Relaxed structures from a DFT study of Cu on Ta's site at the stacking fault on (0001) in TaSi2 (P6222)

They can include metastable forms and reference structures, such as a clean host or a free molecule. Learned potentials proposed many of the starting structures, and made any amorphous part.

A guest at one site (CuSi96Ta47), relaxed in r2SCAN:
144
Lattice="9.5525 0 0 -4.7762 8.2727 0 -1.1941 2.0682 26.3505" pbc="T T T"
Si 1.141 0.651 1.034
Si 5.981 0.766 1.003
Ta 3.573 2.077 1.049
Si 6.006 3.405 1.033
Si 1.245 3.496 1.035
Si -1.24 4.793 1.048
Si 3.528 4.798 1.047
Ta 1.203 6.241 1.03
Ta 5.97 6.185 1.032
Si -1.137 7.624 1.047
Si 3.643 7.626 1.041
Ta -1.181 2.065 1.063
Si 0.002 1.313 3.232
Si 4.786 1.313 3.221
Si 2.394 2.831 3.229
Si 7.171 2.826 3.238
Ta 0.003 4.145 3.234
Ta 4.78 4.137 3.232
Si -2.394 5.442 3.227
Si 2.385 5.459 3.225
Si 0.014 6.979 3.225
Si 4.786 6.958 3.224
Ta -2.384 8.278 3.229
Ta 2.393 8.274 3.234
Si 3.646 0.663 5.411
Si 8.421 0.656 5.415
Ta 1.197 2.071 5.412
Ta 5.972 2.071 5.42
Si -1.25 3.481 5.416
Si 3.526 3.486 5.414
Si 1.26 4.797 5.414
Si 6.032 4.793 5.417
Ta -1.19 6.208 5.404
Ta 3.586 6.208 5.414
Si -3.641 7.618 5.413
Si 1.138 7.624 5.418
Si 1.136 0.659 7.599
Si 5.911 0.661 7.603
Ta -1.192 2.071 7.603
Ta 3.583 2.07 7.602
Si 1.255 3.481 7.6
Si 6.032 3.48 7.602
Si -1.25 4.799 7.599
Si 3.524 4.798 7.6
Ta -3.58 6.207 7.604
Ta 1.195 6.207 7.604
Si -1.134 7.616 7.598
Si 3.644 7.616 7.6
Si 0.001 1.287 9.783
Si 4.778 1.288 9.783
Si 7.164 2.85 9.784
Si 2.389 2.851 9.784
Ta 0.001 4.137 9.798
Ta 4.778 4.138 9.798
Si -2.386 5.423 9.783
Si 2.39 5.424 9.783
Si -0.001 6.987 9.784
Si 4.775 6.986 9.785
Ta -2.387 8.273 9.798
Ta 2.389 8.274 9.798
Ta 1.195 2.067 11.935
Ta 5.972 2.066 11.935
Ta -1.193 6.203 11.936
Ta 3.582 6.203 11.936
Si -1.205 3.341 11.988
Si 3.573 3.341 11.988
Si 1.207 4.929 11.988
Si 5.983 4.929 11.987
Si -3.591 7.478 11.988
Si 1.184 7.478 11.988
Si -1.181 9.065 11.988
Si 3.594 9.066 11.988
Si 2.392 1.348 14.221
Si 7.166 1.349 14.221
Si -0.002 2.781 14.221
Si 4.775 2.78 14.221
Ta -2.387 4.134 14.205
Ta 2.389 4.132 14.205
Si 0.003 5.485 14.221
Si 4.78 5.486 14.22
Si -2.392 6.919 14.222
Si 2.386 6.918 14.222
Ta -4.775 8.269 14.204
Ta 0 8.269 14.204
Si -1.219 3.365 16.441
Si 3.556 3.364 16.439
Si 1.218 4.9 16.44
Si 5.996 4.9 16.438
Si -3.609 7.504 16.444
Si 1.167 7.503 16.442
Si -1.169 9.033 16.443
Si 3.608 9.036 16.442
Ta 1.194 2.064 16.487
Ta 5.97 2.064 16.487
Ta -1.194 6.202 16.487
Ta 3.582 6.201 16.488
Si 2.457 2.723 18.636
Si 7.233 2.723 18.637
Ta -0.002 4.131 18.631
Ta 4.775 4.133 18.625
Si -2.46 5.542 18.635
Si 2.317 5.543 18.639
Si 0.067 6.855 18.638
Si 4.84 6.855 18.642
Ta -2.389 8.267 18.641
Ta 2.387 8.268 18.634
Si -4.844 9.682 18.64
Si -0.065 9.68 18.637
Si -0.049 2.715 20.824
Si 4.724 2.715 20.81
Ta -2.386 4.132 20.817
Ta 2.387 4.133 20.821
Si 0.043 5.55 20.824
Si 4.835 5.543 20.827
Si -2.452 6.838 20.824
Si 2.329 6.851 20.819
Ta -0.006 8.267 20.819
Ta 4.774 8.266 20.824
Si -2.33 9.694 20.822
Si 2.441 9.685 20.817
Ta 1.21 2.078 23.023
Ta 5.979 2.058 22.993
Si -1.201 3.373 23.011
Si 3.633 3.432 23.015
Si 5.911 4.78 23.047
Si 1.189 4.887 23.005
Ta -1.222 6.178 23.027
Ta 3.568 6.21 23.004
Si -3.589 7.513 23.006
Si 1.177 7.515 23.017
Si -1.19 9.018 23.005
Si 3.588 9.027 23.018
Si 2.43 2.725 25.217
Si 7.231 2.719 25.202
Ta -0.004 4.139 25.197
Cu 4.334 4.392 25.191
Si -2.485 5.527 25.221
Si 2.23 5.606 25.201
Si 0.02 6.883 25.202
Si 4.825 6.873 25.186
Ta -2.389 8.273 25.203
Ta 2.384 8.274 25.207
Si -4.844 9.69 25.202
Si -0.059 9.728 25.184
